Relaxed structures: Pnma Mg2SiO4(100) on I41/amd TbPO4(110)

2 cells of Mg2SiO4(100) on 2 of TbPO4(110), with [010] along [001]; the film is strained by +2.7% and +1.7% in the plane and −1.3% along its normal. The learned potential PET-MAD placed the film on the substrate, for up to three pairs of terminations. DFT then relaxed up to 6 Å on each side of the interface, with the rest of the substrate held and the rest of the film rigid, and the same atoms of each slab alone.

The interface (32 Mg, 128 O, 16 P, 16 Si and 16 Tb atoms), relaxed in r2SCAN+rVV10:
208
Lattice="3.1848 5.132 0 -8.2698 5.132 0 0 0 53.76" pbc="T T F"
O -1.213 1.258 7.206
O -1.316 3.864 7.195
O -3.756 6.39 7.206
O -3.859 8.996 7.195
P -1.271 2.564 7.998
P -3.813 7.696 7.998
Tb -5.41 5.13 8.201
Tb 0.318 5.13 8.201
O -2.55 2.287 8.889
O -0.001 2.847 8.9
O -5.092 7.419 8.889
O -2.544 7.979 8.9
O -3.789 4.786 9.707
O 1.938 4.786 9.707
O -7.029 5.481 9.702
O -1.302 5.481 9.702
P -0.001 0.001 10.547
Tb -4.135 2.566 10.518
Tb 1.592 2.566 10.518
P -2.544 5.133 10.547
O -0.206 1.265 11.396
O -2.335 3.866 11.392
O -2.749 6.397 11.396
O -4.878 8.998 11.392
O -5.196 3.868 12.103
O 0.532 3.868 12.103
O -5.616 6.395 12.102
O 0.111 6.395 12.102
Tb -1.271 2.566 12.959
P -5.406 5.132 12.959
P 0.321 5.132 12.959
Tb -3.814 7.698 12.959
O -6.634 4.769 13.81
O -0.906 4.769 13.81
O -4.179 5.495 13.81
O 1.549 5.495 13.81
O 0.365 2.203 14.54
O -2.907 2.929 14.54
O -2.178 7.335 14.54
O -5.45 8.061 14.54
Tb 0 0 15.392
P -4.135 2.566 15.392
P 1.592 2.566 15.392
Tb -2.542 5.132 15.392
O -4.355 3.827 16.244
O 1.372 3.827 16.244
O -6.457 6.437 16.244
O -0.73 6.437 16.244
O -1.051 1.305 16.973
O -1.491 3.827 16.973
O -3.594 6.437 16.973
O -4.034 8.959 16.973
P -1.271 2.566 17.825
Tb -5.406 5.132 17.825
Tb 0.321 5.132 17.825
P -3.814 7.698 17.825
O -2.499 2.203 18.677
O -0.044 2.929 18.677
O -5.041 7.335 18.677
O -2.586 8.061 18.677
O -3.77 4.769 19.406
O 1.957 4.769 19.406
O -7.042 5.495 19.406
O -1.315 5.495 19.406
P 0 0 20.258
Tb -4.135 2.566 20.258
Tb 1.592 2.566 20.258
P -2.542 5.132 20.258
O -0.222 1.268 21.092
O -2.322 3.863 21.093
O -2.763 6.393 21.122
O -4.866 9.005 21.124
O 0.546 3.871 21.81
O 0.104 6.393 21.824
O -5.176 3.877 21.915
O -5.654 6.393 21.921
Tb -1.272 2.565 22.641
P 0.33 5.128 22.67
Tb -3.821 7.697 22.729
P -5.408 5.134 22.789
O -0.907 4.766 23.506
O 1.56 5.476 23.521
O -6.644 4.739 23.642
O -4.167 5.532 23.627
O 0.293 2.096 24.169
O -2.842 3.09 24.175
O -2.174 7.427 24.362
O -5.472 7.949 24.423
P 1.43 2.52 25.125
P -4.003 2.622 25.083
Tb 3.029 5.001 25.198
Tb -2.343 5.24 25.172
O -0.484 6.45 25.761
O 1.122 3.803 25.874
O -4.164 3.88 25.979
O -6.803 6.415 26.052
O -2.318 5.387 27.658
O -5.106 10.03 27.657
Mg 0.642 1.575 27.855
Mg -3.815 4.137 27.851
O -0.597 7.439 28.312
O -6.1 7.648 28.334
Si 2.225 4.073 28.737
Si -1.927 6.612 28.72
O 0.834 4.833 29.02
O -3.22 7.536 29.016
O -0.589 2.194 29.263
O -4.737 4.889 29.337
Mg 0.634 6.71 29.726
Mg -4.978 6.892 29.797
Mg -6.548 4.162 29.934
Mg -0.816 4.163 29.87
O -1.378 6.018 30.191
O -5.274 8.996 30.225
O -2.689 3.553 30.683
O -6.82 6.125 30.7
Si 0.044 1.81 30.768
Si -4.044 4.447 30.797
O -1.264 1.124 31.467
O 0.159 3.291 31.463
O -5.312 3.676 31.497
O -3.99 5.921 31.5
Mg 1.939 4.262 31.973
Mg -2.19 6.781 31.976
Mg -1.741 2.953 32.566
Mg -5.865 5.552 32.584
O -1.691 4.961 33.15
O -0.323 7.187 33.152
O -5.826 7.527 33.15
O -4.458 9.753 33.152
Si -0.399 5.697 33.849
Si -4.534 8.263 33.849
O 0.979 4.832 33.883
O -3.156 7.398 33.883
O -0.764 2.36 34.23
O -4.899 4.926 34.23
Mg -0.414 0.373 34.785
Mg -4.548 2.939 34.785
Mg 1.179 2.939 34.786
Mg -2.956 5.505 34.786
O -1.014 6.083 35.342
O -5.149 8.649 35.342
Si -1.379 2.746 35.722
O -2.756 3.611 35.688
Si -5.514 5.312 35.722
O -6.891 6.178 35.688
O -1.456 1.257 36.42
O -0.086 3.482 36.421
O -5.59 3.823 36.42
O -4.221 6.048 36.421
Mg -0.039 5.474 37.015
Mg -4.174 8.04 37.015
Mg 0.434 1.625 37.549
Mg -3.7 4.191 37.549
O -1.934 5.107 38.144
O -0.562 7.332 38.143
O -6.068 7.673 38.144
O -4.697 9.898 38.143
Si 2.279 4.03 38.842
Si -1.856 6.596 38.842
O 0.902 4.895 38.875
O -3.233 7.461 38.875
O -0.541 2.235 39.222
O -4.676 4.801 39.222
Mg -2.483 1.657 39.778
Mg -6.618 4.223 39.778
Mg -0.89 4.223 39.779
Mg -5.025 6.789 39.779
O -1.241 6.211 40.334
O -5.376 8.777 40.334
Si 0.074 1.849 40.714
O -2.684 3.549 40.681
Si -4.061 4.415 40.714
O -6.819 6.115 40.681
O -1.219 1.113 41.414
O 0.151 3.338 41.412
O -5.354 3.679 41.414
O -3.984 5.904 41.412
Mg 1.92 4.254 42.006
Mg -2.215 6.82 42.006
Mg -1.717 2.954 42.576
Mg -5.851 5.52 42.576
O -1.696 4.963 43.103
O -0.324 7.176 43.102
O -5.831 7.529 43.103
O -4.458 9.742 43.102
Si -0.407 5.696 43.783
Si -4.542 8.262 43.783
O 0.97 4.843 43.908
O -3.165 7.409 43.908
O -0.697 2.323 44.24
O -4.832 4.889 44.24
Mg -0.345 0.39 44.795
Mg 1.191 2.867 44.796
Mg -4.48 2.956 44.795
Mg -2.944 5.433 44.796
O -1.06 6.101 45.286
O -5.195 8.668 45.286
O -2.691 3.56 45.561
O -6.826 6.126 45.561
Si -1.335 2.719 45.738
Si -5.47 5.285 45.738
O -1.493 1.239 46.412
O -0.079 3.519 46.41
O -5.628 3.805 46.412
O -4.214 6.085 46.41
Mg 0.125 5.368 46.592
Mg -4.01 7.934 46.592

The strained slab of Pnma Mg2SiO4(100) alone (32 Mg, 64 O and 16 Si atoms), relaxed in r2SCAN+rVV10:
112
Lattice="3.1848 5.132 0 -8.2698 5.132 0 0 0 32" pbc="T T F"
Mg 0.605 1.509 6.724
Mg -3.53 4.075 6.724
O -1.971 5.086 6.857
O -0.56 7.36 6.857
O -6.106 7.652 6.857
O -4.695 9.926 6.857
Si 2.318 3.999 7.536
Si -1.817 6.566 7.536
O 0.96 4.842 7.707
O -3.175 7.408 7.707
O -0.602 2.257 7.992
O -4.737 4.823 7.992
Mg -2.481 1.577 8.482
Mg -6.615 4.143 8.482
Mg -0.826 4.242 8.482
Mg -4.961 6.809 8.482
O -1.181 6.171 9.034
O -5.316 8.737 9.034
O -2.709 3.564 9.365
O -6.844 6.13 9.365
Si 0.049 1.853 9.498
Si -4.087 4.419 9.498
O -1.239 1.117 10.175
O 0.137 3.333 10.176
O -5.374 3.683 10.176
O -3.998 5.899 10.175
Mg 1.934 4.237 10.709
Mg -2.201 6.803 10.709
Mg -1.753 2.974 11.282
Mg -5.888 5.54 11.282
O -1.706 4.964 11.868
O -0.338 7.19 11.87
O -5.841 7.53 11.868
O -4.473 9.756 11.87
O 0.964 4.834 12.601
Si -0.414 5.7 12.567
O -3.171 7.4 12.601
Si -4.549 8.266 12.567
O -0.779 2.363 12.948
O -4.914 4.929 12.948
Mg -0.429 0.376 13.503
Mg -4.563 2.942 13.503
Mg 1.164 2.941 13.504
Mg -2.97 5.508 13.504
O -1.029 6.086 14.06
O -5.164 8.652 14.06
Si -1.394 2.749 14.44
O -2.771 3.614 14.406
Si -5.529 5.315 14.44
O -6.906 6.18 14.406
O -1.47 1.259 15.139
O -0.101 3.485 15.139
O -5.605 3.825 15.139
O -4.235 6.051 15.139
Mg -0.054 5.477 15.733
Mg -4.189 8.043 15.733
Mg 0.419 1.628 16.267
Mg -3.715 4.194 16.267
O -1.948 5.11 16.862
O -0.577 7.335 16.861
O -6.083 7.676 16.862
O -4.711 9.901 16.861
Si 2.265 4.033 17.56
O 0.887 4.898 17.593
Si -1.87 6.599 17.56
O -3.248 7.464 17.593
O -0.556 2.237 17.94
O -4.691 4.803 17.94
Mg -2.498 1.66 18.496
Mg -6.633 4.226 18.496
Mg -0.905 4.225 18.497
Mg -5.04 6.791 18.497
O -1.256 6.213 19.052
O -5.391 8.779 19.052
Si 0.059 1.851 19.432
O -2.699 3.551 19.399
Si -4.076 4.417 19.432
O -6.834 6.117 19.399
O -1.234 1.115 20.132
O 0.136 3.341 20.13
O -5.369 3.681 20.132
O -3.999 5.907 20.13
Mg 1.905 4.257 20.724
Mg -2.23 6.823 20.724
Mg -1.731 2.957 21.294
Mg -5.866 5.523 21.294
O -1.711 4.966 21.821
O -0.338 7.179 21.82
O -5.846 7.532 21.821
O -4.473 9.745 21.82
Si -0.422 5.699 22.502
Si -4.557 8.265 22.502
O 0.955 4.845 22.626
O -3.18 7.411 22.626
O -0.712 2.325 22.958
O -4.847 4.891 22.958
Mg -0.36 0.393 23.513
Mg 1.176 2.869 23.514
Mg -4.495 2.959 23.513
Mg -2.959 5.435 23.514
O -1.075 6.104 24.004
O -5.209 8.67 24.004
O -2.706 3.562 24.279
O -6.841 6.128 24.279
Si -1.35 2.721 24.456
Si -5.485 5.287 24.456
O -1.508 1.242 25.13
O -0.094 3.522 25.128
O -5.643 3.808 25.13
O -4.229 6.088 25.128
Mg 0.11 5.371 25.31
Mg -4.025 7.937 25.31
